Relaxed structures from a DFT study of an interstitial N2 molecule in amorphous Ga-Zn oxide (Ga:Zn = 1:2)

They can include metastable forms and reference structures, such as a clean host or a free molecule. Learned potentials proposed many of the starting structures, and made any amorphous part.

A periodic cell (Ga24N2O84Zn48), relaxed in r2SCAN:
158
Lattice="12.448 0 0 0 12.448 0 0 0 12.448" pbc="T T T"
O 6.557 0.115 0.086
Zn 8.915 2.781 0.142
Zn 12.358 10.461 0.122
O 11.492 12.183 0.247
Ga 8.424 12.308 0.225
Zn 6.464 4.408 0.297
Ga 11.775 4.384 0.259
Ga 8.963 5.849 0.314
O 10.805 5.909 0.368
Zn 9.25 8.979 0.393
Zn 4.996 7.465 0.465
O 3.09 7.348 0.604
Zn 11.844 7.475 0.744
O 2.892 12.347 0.693
Ga 2.45 1.65 0.872
O 10.773 2.99 0.916
Zn 11.993 1.447 1.018
O 7.11 2.72 0.992
O 5.856 9.204 1.018
Zn 2.601 5.536 1.122
O 4.027 2.564 1.163
Zn 5.633 1.38 1.27
O 0.817 4.686 1.306
O 6.091 6.018 1.294
Zn 2.227 10.708 1.6
O 9.097 12.097 1.874
Zn 7.02 7.741 1.969
O 8.724 5.177 2.053
O 1.19 1.942 2.241
O 8.753 8.44 2.191
O 0.321 10.621 2.195
Zn 10.901 11.528 2.298
O 12.183 7.739 2.589
Zn 10.103 4.055 2.748
Ga 5.234 9.749 2.709
O 3.693 10.694 2.804
Zn 7.387 2.586 2.946
Ga 1.055 3.812 2.967
O 2.795 4.621 3.022
Zn 7.012 5.345 2.995
N 2.327 8.407 2.976
O 6.372 0.911 3.058
Zn 4.274 3.261 3.084
O 5.32 7.965 3.156
Zn 7.77 11.992 3.234
O 11.502 0.702 3.329
O 9.202 2.495 3.342
Ga 12.309 9.352 3.461
O 6.579 10.588 3.568
O 11.783 4.377 3.726
N 2.856 7.73 3.654
O 10.576 10.027 3.74
O 6.054 3.814 3.75
Ga 0.766 1.075 3.878
Zn 11.837 6.349 3.887
Ga 9.257 8.534 3.905
Zn 3.494 12.114 4.041
O 3.878 1.711 4.257
Ga 10.098 1.344 4.365
O 7.343 6.698 4.359
O 1.172 2.743 4.64
O 1.634 12.169 4.639
Zn 2.812 5.549 4.816
O 10.275 7.205 4.769
Zn 5.641 0.964 4.855
Ga 5.692 7.363 4.851
O 9.017 12.385 4.898
O 1.037 6.258 4.978
O 0.559 9.346 5.195
O 8.381 9.338 5.314
O 4.591 6.012 5.484
Zn 6.522 10.326 5.451
Zn 9.825 10.72 5.464
Zn 6.747 3.65 5.627
Zn 12.129 3.583 5.605
Zn 8.706 6.115 5.611
O 4.715 11.76 5.574
Zn 2.837 2.447 5.726
O 8.543 4.245 5.687
O 10.856 2.097 5.851
O 5.513 8.764 5.979
Ga 0.979 7.736 6.056
Zn 0.931 11.129 6.114
O 6.835 1.668 6.184
O 2.873 4.266 6.531
Zn 10.585 7.99 6.641
Zn 8.263 0.445 6.676
Zn 3.949 9.257 6.913
Zn 9.529 3.325 7.003
O 2.557 7.879 6.999
Ga 3.668 12.181 7.02
Ga 4.461 5.122 7.103
O 7.374 11.148 7.087
O 2.687 1.258 7.222
O 8.85 7.235 7.224
O 10.255 9.879 7.157
O 5.742 3.889 7.306
O 12.194 7.307 7.307
O 2.522 10.713 7.255
O 12.032 12.114 7.296
Zn 8.199 9.122 7.367
O 0.044 3.127 7.48
Ga 11.528 1.474 7.703
O 9.517 1.459 7.913
Zn 5.943 2.077 7.918
Zn 1.731 3.852 8.029
O 10.169 4.733 8.131
O 4.982 0.355 8.279
O 4.971 9.929 8.449
Ga 11.264 10.794 8.384
Ga 6.121 11.316 8.437
Zn 11.779 5.777 8.46
O 4.064 6.064 8.64
Ga 2.522 7.08 8.619
Ga 9.16 6.172 8.727
O 1.294 5.711 9.001
Zn 1.817 10.324 9.137
Zn 3.007 1.165 9.168
O 7.893 9.085 9.344
O 7.503 5.91 9.413
O 12.427 9.771 9.361
Zn 8.625 1.177 9.58
O 11.842 1.429 9.642
O 6.997 2.27 9.598
O 2.247 2.926 9.678
O 10.592 6.886 9.661
O 10.083 11.429 9.69
O 7.253 11.966 9.777
O 2.661 8.437 9.923
O 2.235 11.996 9.961
Zn 7.196 4.147 10.052
Zn 4.623 9.108 10.111
Ga 8.501 10.587 10.12
Zn 11.561 8.314 10.356
Ga 0.627 2.49 10.465
Zn 4.653 5.83 10.473
Zn 7.311 7.535 10.481
Zn 6.062 0.951 10.754
Zn 10.983 0.257 10.925
Ga 1.278 5.471 10.855
O 4.158 1.272 10.953
O 12.39 4.195 10.958
O 5.373 7.556 10.962
O 5.456 4.212 11.074
Zn 3.786 3.21 11.23
O 4.649 10.716 11.196
Ga 3.342 11.958 11.401
O 9.171 1.102 11.501
O 0.663 7.122 11.52
O 2.901 5.009 11.579
O 8.362 4.429 11.72
Ga 2.138 8.25 11.77
O 8.316 10.539 11.975
O 1.056 1.903 12.132
O 8.256 7.429 12.178
O 11.102 9.02 12.191
O 1.757 9.946 12.266
Zn 6.179 10.64 12.311

A periodic cell (Ga24N2O84Zn48), relaxed in HSE06:
158
Lattice="12.448 0 0 0 12.448 0 0 0 12.448" pbc="T T T"
O 6.557 0.114 0.079
Zn 8.915 2.786 0.139
Zn 12.354 10.455 0.135
O 11.501 12.188 0.244
Ga 8.417 12.303 0.216
Zn 6.468 4.417 0.302
Ga 11.778 4.388 0.259
Ga 8.961 5.852 0.324
O 10.803 5.902 0.381
Zn 9.228 8.972 0.388
Zn 5.026 7.477 0.459
O 3.117 7.327 0.578
Zn 11.836 7.472 0.75
O 2.883 12.346 0.675
Ga 2.453 1.644 0.875
O 10.78 2.993 0.907
Zn 12.005 1.454 0.997
O 7.11 2.723 0.993
O 5.86 9.209 1.045
Zn 2.603 5.526 1.109
O 4.026 2.545 1.175
Zn 5.644 1.376 1.271
O 0.821 4.679 1.301
O 6.111 6.035 1.305
Zn 2.229 10.711 1.587
O 9.089 12.082 1.86
O 8.725 5.169 2.053
Zn 7.002 7.754 2.057
O 1.186 1.935 2.236
O 8.752 8.432 2.194
O 0.321 10.631 2.197
Zn 10.901 11.544 2.3
O 12.186 7.752 2.593
Zn 10.109 4.046 2.742
Ga 5.224 9.764 2.722
O 3.689 10.708 2.799
Zn 7.391 2.574 2.942
N 2.335 8.408 2.938
Ga 1.054 3.807 2.958
O 2.79 4.605 3.023
Zn 7.011 5.322 2.996
O 6.375 0.907 3.061
Zn 4.272 3.244 3.093
O 5.3 7.99 3.191
Zn 7.771 11.99 3.231
O 11.497 0.702 3.343
O 9.203 2.497 3.352
Ga 12.318 9.363 3.459
N 2.838 7.704 3.596
O 6.572 10.596 3.577
O 11.795 4.383 3.716
O 10.587 10.03 3.74
O 6.057 3.797 3.752
Ga 0.761 1.072 3.868
Zn 11.852 6.357 3.891
Ga 9.291 8.546 3.892
Zn 3.483 12.104 4.062
O 3.877 1.705 4.27
O 7.312 6.688 4.349
Ga 10.096 1.347 4.37
O 1.167 2.733 4.626
O 1.624 12.179 4.641
Zn 2.803 5.534 4.813
O 10.277 7.205 4.758
Zn 5.637 0.957 4.856
Ga 5.677 7.358 4.869
O 9.021 12.388 4.9
O 1.048 6.281 4.976
O 0.573 9.354 5.186
O 8.396 9.326 5.301
O 4.572 6.018 5.495
Zn 6.537 10.3 5.45
Zn 9.817 10.718 5.459
Zn 6.748 3.649 5.635
Zn 12.13 3.557 5.595
Zn 8.693 6.132 5.594
O 4.709 11.756 5.582
Zn 2.821 2.432 5.731
O 8.533 4.263 5.711
O 10.839 2.103 5.856
O 5.532 8.749 6.007
Ga 0.992 7.753 6.053
Zn 0.941 11.139 6.12
O 6.832 1.667 6.184
O 2.861 4.257 6.531
Zn 10.584 7.994 6.63
Zn 8.262 0.452 6.67
Zn 3.96 9.254 6.926
Zn 9.539 3.341 7.008
O 2.556 7.891 7.013
Ga 3.679 12.173 7.034
Ga 4.443 5.115 7.101
O 7.382 11.145 7.08
O 2.699 1.245 7.226
O 8.857 7.234 7.218
O 10.256 9.883 7.152
O 5.717 3.883 7.296
O 12.199 7.321 7.286
O 2.525 10.719 7.263
O 12.025 12.115 7.305
Zn 8.208 9.116 7.368
O 0.046 3.103 7.471
Ga 11.521 1.47 7.714
O 9.52 1.462 7.919
Zn 5.948 2.079 7.916
Zn 1.715 3.854 8.03
O 10.188 4.743 8.134
O 4.993 0.351 8.278
Ga 11.257 10.793 8.381
Ga 6.131 11.317 8.423
Zn 11.779 5.816 8.459
O 4.973 9.943 8.456
O 4.047 6.053 8.637
Ga 2.519 7.08 8.621
Ga 9.169 6.172 8.716
O 1.289 5.718 9.004
Zn 1.806 10.329 9.14
Zn 2.983 1.162 9.167
O 7.891 9.096 9.341
O 7.521 5.905 9.402
O 12.419 9.774 9.355
Zn 8.62 1.188 9.582
O 6.996 2.277 9.598
O 10.588 6.914 9.643
O 11.842 1.431 9.652
O 2.234 2.923 9.674
O 10.084 11.417 9.694
O 7.256 11.968 9.764
O 2.663 8.425 9.931
O 2.242 11.992 9.969
Zn 7.195 4.156 10.067
Zn 4.619 9.115 10.112
Ga 8.496 10.592 10.115
Zn 11.553 8.326 10.374
Ga 0.621 2.495 10.47
Zn 4.647 5.842 10.469
Zn 7.321 7.529 10.468
Zn 6.063 0.945 10.741
Zn 10.976 0.251 10.922
O 4.16 1.277 10.945
Ga 1.274 5.47 10.852
O 12.391 4.196 10.962
O 5.384 7.561 10.953
O 5.454 4.229 11.081
Zn 3.789 3.216 11.205
O 4.646 10.711 11.211
Ga 3.358 11.971 11.393
O 9.167 1.099 11.504
O 0.67 7.112 11.53
O 2.893 5.003 11.564
O 8.359 4.434 11.729
Ga 2.143 8.235 11.775
O 8.307 10.54 11.965
O 1.071 1.919 12.131
O 8.282 7.419 12.15
O 11.095 9.019 12.206
O 1.745 9.918 12.278
Zn 6.178 10.634 12.32

A periodic cell (Ga24O84Zn48), relaxed in r2SCAN:
156
Lattice="12.448 0 0 0 12.448 0 0 0 12.448" pbc="T T T"
O 6.519 0.115 0.089
Zn 12.304 10.488 0.126
Zn 8.891 2.803 0.164
Ga 8.385 12.315 0.224
Zn 6.447 4.435 0.312
Ga 11.742 4.419 0.283
Ga 8.929 5.88 0.33
O 11.427 12.206 0.255
O 10.777 5.948 0.37
Zn 9.199 8.982 0.386
Zn 4.97 7.465 0.483
O 3.053 7.415 0.651
Zn 11.824 7.513 0.732
O 2.924 12.348 0.72
Ga 2.419 1.64 0.881
O 10.747 3.02 0.938
Zn 11.953 1.467 1.027
O 7.079 2.736 1.006
O 3.998 2.571 1.13
O 5.778 9.194 1.105
Zn 2.552 5.617 1.164
Zn 5.607 1.387 1.264
O 0.781 4.724 1.333
O 6.088 6.051 1.315
Zn 2.194 10.704 1.564
O 9.03 12.091 1.886
O 8.712 5.207 2.071
Zn 6.92 7.77 2.15
O 1.166 1.964 2.244
O 8.673 8.491 2.182
O 0.304 10.692 2.182
Zn 10.851 11.55 2.292
O 12.243 7.828 2.543
Zn 10.092 4.108 2.798
Ga 5.046 9.69 2.771
O 3.488 10.586 2.92
Zn 7.366 2.564 2.958
Ga 1.042 3.842 2.98
O 2.8 4.612 2.993
Zn 6.987 5.313 2.992
O 6.338 0.9 3.057
Zn 4.253 3.242 3.064
O 5.069 7.917 3.231
Zn 7.68 11.92 3.219
O 11.461 0.733 3.308
O 9.181 2.537 3.351
Ga 12.353 9.414 3.453
O 6.428 10.564 3.569
O 6.022 3.802 3.748
O 10.591 10.056 3.726
O 11.784 4.457 3.772
Zn 11.906 6.434 3.847
Ga 0.722 1.101 3.873
Ga 9.284 8.585 3.863
Zn 3.423 12.093 4.076
O 3.837 1.711 4.249
O 7.285 6.77 4.275
Ga 10.049 1.346 4.351
O 1.131 2.77 4.638
Zn 2.895 5.617 4.716
O 1.267 6.543 4.651
O 10.271 7.223 4.69
O 1.581 12.231 4.69
Zn 5.599 0.969 4.854
Ga 5.644 7.387 4.885
O 8.974 12.382 4.881
O 0.569 9.419 5.192
O 8.372 9.373 5.269
O 4.602 6.004 5.512
Zn 8.684 6.166 5.513
Zn 6.506 10.33 5.451
Zn 9.821 10.737 5.459
Zn 12.077 3.58 5.608
Zn 6.69 3.669 5.635
O 4.674 11.777 5.589
Zn 2.804 2.476 5.717
O 8.477 4.3 5.662
O 10.797 2.109 5.843
Ga 1.06 7.788 5.958
O 5.535 8.765 6.048
O 6.803 1.683 6.178
Zn 0.904 11.171 6.151
O 2.804 4.307 6.513
Zn 10.61 7.969 6.61
Zn 8.231 0.457 6.663
Zn 3.947 9.296 6.94
Zn 9.473 3.351 6.96
O 12.209 7.092 7.022
O 2.545 7.933 7.03
Ga 3.651 12.219 7.047
Ga 4.395 5.117 7.125
O 10.267 9.853 7.129
O 7.36 11.152 7.078
O 2.699 1.317 7.247
O 8.844 7.243 7.158
O 5.678 3.883 7.308
Zn 8.197 9.122 7.337
O 2.506 10.755 7.275
O 11.983 12.135 7.313
O 0.006 3.132 7.476
Ga 11.472 1.493 7.719
O 9.473 1.477 7.912
Zn 5.917 2.084 7.925
Zn 1.702 3.845 8.031
O 10.136 4.72 8.116
O 4.98 0.362 8.294
Zn 11.773 5.752 8.381
Ga 11.243 10.783 8.379
Ga 6.117 11.322 8.437
O 4.947 9.956 8.484
Ga 2.491 7.1 8.631
O 4.025 6.072 8.656
Ga 9.145 6.185 8.67
O 1.259 5.735 9.007
Zn 2.98 1.203 9.195
Zn 1.806 10.341 9.154
O 7.874 9.096 9.316
O 12.427 9.729 9.296
O 7.503 5.919 9.384
O 10.616 6.948 9.508
Zn 8.59 1.21 9.584
O 6.963 2.295 9.609
O 11.797 1.454 9.656
O 2.203 2.957 9.7
O 10.078 11.401 9.703
O 7.25 11.985 9.769
O 2.647 8.45 9.943
O 2.227 12.014 9.977
Zn 7.175 4.174 10.064
Zn 4.608 9.118 10.138
Ga 8.475 10.587 10.121
Zn 11.539 8.318 10.364
Ga 0.59 2.503 10.486
Zn 4.601 5.847 10.497
Zn 7.289 7.538 10.452
Zn 6.04 0.953 10.752
Zn 10.937 0.272 10.923
Ga 1.253 5.485 10.858
O 4.137 1.293 10.954
O 12.367 4.209 10.988
O 5.359 7.561 10.979
O 5.436 4.242 11.094
O 4.633 10.71 11.244
Zn 3.777 3.232 11.306
Ga 3.343 11.975 11.409
O 9.131 1.119 11.51
O 0.636 7.141 11.518
O 2.875 5.048 11.604
O 8.334 4.448 11.74
Ga 2.109 8.271 11.784
O 8.264 10.544 11.975
O 1.026 1.872 12.136
O 8.274 7.439 12.113
O 11.059 9.047 12.17
O 1.7 9.974 12.243
Zn 6.144 10.621 12.392
